Relaxed crystal structures

Ag2Ga2SeS3 (C2), relaxed in r2SCAN:
{"group": "C2", "cell": {"a": 12.131, "b": 5.763, "c": 5.876, "beta": 119.76}, "sites": [["Ag", "4c", 0.1351, 0, 0.3996], ["Ga", "4c", 0.126, 0.483, 0.8718], ["Se", "2a", 0, 0.7108, 0], ["S", "2b", 0, 0.2737, 0.5], ["S", "4c", 0.2513, 0.7324, 0.7943]]}
